Relaxed structures: Ag2PO4

Films of Ag2PO4 with (001) faces were cut to different thicknesses. Each has the bulk's composition, and bare surfaces. Indices refer to the conventional cell of the ordered crystal (Fddd). The in-plane lattice was held at the bulk's, and all atoms relaxed.

Ag2PO4 (Fddd), relaxed in r2SCAN (doubtful: it relaxed to a cell whose proportions differ from the given one's by over 8%):
{"group": "Fddd", "origin": 2, "cell": {"a": 5.555, "b": 10.897, "c": 11.973}, "sites": [["Ag", "16f", 0.125, 0.315, 0.125], ["O", "32h", 0.0313, 0.2913, 0.9498], ["P", "8b", 0.125, 0.125, 0.625]]}

The (001) surface of Ag2PO4 (Fddd), 5.9 Å film, relaxed in PBEsol:
14
Lattice="5.2747 0 0 -2.6374 5.8907 0 0 0 17.7584" pbc="T T F"
O 0.684 1.094 6.242
O 1.953 4.797 6.242
P 0 0 7.074
Ag 1.935 1.774 7.794
Ag 0.702 4.117 7.794
O 4.124 0.571 8.027
O -1.486 5.319 8.027
O 2.47 2.374 9.731
O 0.168 3.517 9.731
Ag 4.658 1.172 9.964
Ag -2.021 4.719 9.964
P 1.319 2.945 10.684
O 0.635 1.852 11.516
O 2.003 4.039 11.516

The (001) surface of Ag2PO4 (Fddd), 5.9 Å film, relaxed in r2SCAN:
14
Lattice="5.5533 0 0 -2.7767 5.4518 0 0 0 17.7584" pbc="T T F"
O 0.615 1.145 6.402
O 2.162 4.307 6.402
P 0 0 7.229
Ag 2.511 1.827 7.414
Ag 0.266 3.625 7.414
O 4.41 0.601 8.111
O -1.633 4.851 8.111
O 2.532 2.125 9.648
O 0.245 3.327 9.648
Ag 4.431 0.899 10.344
Ag -1.654 4.553 10.344
P 1.388 2.726 10.53
O 0.774 1.581 11.356
O 2.003 3.871 11.356

The (001) surface of Ag2PO4 (Fddd), 8.9 Å film, relaxed in PBEsol:
21
Lattice="5.2747 0 0 -2.6374 5.8907 0 0 0 20.7115" pbc="T T F"
O 0.804 0.949 6.371
O 1.833 4.942 6.371
P 0 0 7.276
Ag 2.572 1.407 7.315
Ag 0.066 4.484 7.315
O 4.4 0.888 8.238
O -1.763 5.003 8.238
O 2.216 2.04 9.468
O 0.421 3.851 9.468
Ag 3.956 0.779 10.356
P 1.319 2.945 10.356
Ag -1.319 5.111 10.356
O 0.421 2.04 11.244
O 2.216 3.851 11.244
O 3.512 0.888 12.473
O -0.874 5.003 12.473
P 2.637 0 13.436
Ag 0.066 1.407 13.396
Ag 2.572 4.484 13.396
O 1.833 0.949 14.34
O 0.804 4.942 14.34

The (001) surface of Ag2PO4 (Fddd), 8.9 Å film, relaxed in r2SCAN:
21
Lattice="5.5533 0 0 -2.7767 5.4518 0 0 0 20.7115" pbc="T T F"
O 0.826 0.953 6.416
O 1.951 4.499 6.416
P 0 0 7.288
Ag 2.717 1.416 7.255
Ag 0.06 4.036 7.255
O 4.624 0.866 8.205
O -1.847 4.586 8.205
O 2.279 1.82 9.477
O 0.497 3.632 9.477
Ag 4.165 0.78 10.356
P 1.388 2.726 10.356
Ag -1.388 4.672 10.356
O 0.497 1.82 11.235
O 2.279 3.632 11.235
O 3.706 0.866 12.506
O -0.929 4.586 12.506
P 2.777 0 13.423
Ag 0.06 1.416 13.456
Ag 2.717 4.036 13.456
O 1.951 0.953 14.296
O 0.826 4.499 14.296

The (001) surface of Ag2PO4 (Fddd), 11.8 Å film, relaxed in PBEsol:
28
Lattice="5.2747 0 0 -2.6374 5.8907 0 0 0 23.6645" pbc="T T F"
O 0.726 1.03 6.366
O 1.912 4.861 6.366
P 0 0 7.246
Ag 2.34 1.949 7.416
Ag 0.297 3.941 7.416
O 4.248 0.761 8.177
O -1.61 5.13 8.177
O 2.284 2.133 9.604
O 0.353 3.758 9.604
Ag 4.019 0.745 10.259
Ag -1.381 5.146 10.259
P 1.319 2.945 10.508
O 0.516 1.951 11.391
O 2.122 3.939 11.391
O 3.44 0.994 12.274
O -0.803 4.897 12.274
P 2.637 0 13.157
Ag -0.063 2.201 13.406
Ag 2.7 3.69 13.406
O 1.672 0.812 14.06
O 0.965 5.078 14.06
O -0.292 2.184 15.487
O 2.929 3.706 15.487
Ag 1.616 0.996 16.249
Ag 1.021 4.895 16.249
P -1.319 2.945 16.418
O 3.23 1.916 17.299
O -0.593 3.975 17.299

The (001) surface of Ag2PO4 (Fddd), 11.8 Å film, relaxed in r2SCAN:
28
Lattice="5.5533 0 0 -2.7767 5.4518 0 0 0 23.6645" pbc="T T F"
O 0.609 1.161 6.524
O 2.168 4.291 6.524
P 0 0 7.329
Ag 2.845 2.2 7.269
Ag -0.068 3.251 7.269
O 4.436 0.658 8.216
O -1.659 4.794 8.216
O 2.347 1.923 9.535
O 0.43 3.529 9.535
Ag 4.14 0.676 10.305
Ag -1.363 4.776 10.305
P 1.388 2.726 10.43
O 0.6 1.719 11.317
O 2.177 3.732 11.317
O 3.565 1.007 12.348
O -0.788 4.445 12.348
P 2.777 0 13.234
Ag 0.025 2.05 13.359
Ag 2.751 3.402 13.359
O 1.818 0.803 14.129
O 0.959 4.649 14.129
O -0.271 2.068 15.449
O 3.047 3.384 15.449
P -1.388 2.726 16.335
Ag 1.32 0.526 16.396
Ag 1.456 4.926 16.396
O 3.556 1.565 17.141
O -0.779 3.887 17.141

The (001) surface of Ag2PO4 (Fddd), 14.8 Å film, relaxed in PBEsol:
35
Lattice="5.2747 0 0 -2.6374 5.8907 0 0 0 26.6176" pbc="T T F"
O 0.695 1.052 6.387
O 1.942 4.839 6.387
P 0 0 7.269
Ag 2.375 1.92 7.381
Ag 0.263 3.971 7.381
O 4.232 0.736 8.198
O -1.594 5.155 8.198
O 2.31 2.147 9.561
O 0.328 3.744 9.561
Ag 3.979 0.693 10.303
Ag -1.342 5.198 10.303
P 1.319 2.945 10.436
O 0.543 1.932 11.326
O 2.095 3.959 11.326
O 3.507 0.909 12.393
O -0.869 4.982 12.393
P 2.637 0 13.309
Ag 0 2.18 13.309
Ag 2.637 3.711 13.309
O 1.768 0.909 14.225
O 0.869 4.982 14.225
O -0.543 1.932 15.292
O 3.18 3.959 15.292
P -1.319 2.945 16.181
Ag 1.295 0.693 16.315
Ag 1.342 5.198 16.315
O 2.965 2.147 17.056
O -0.328 3.744 17.056
O 1.043 0.736 18.419
O 1.594 5.155 18.419
Ag 2.9 1.92 19.236
Ag -0.263 3.971 19.236
P 0 0 19.348
O 4.58 1.052 20.231
O -1.942 4.839 20.231
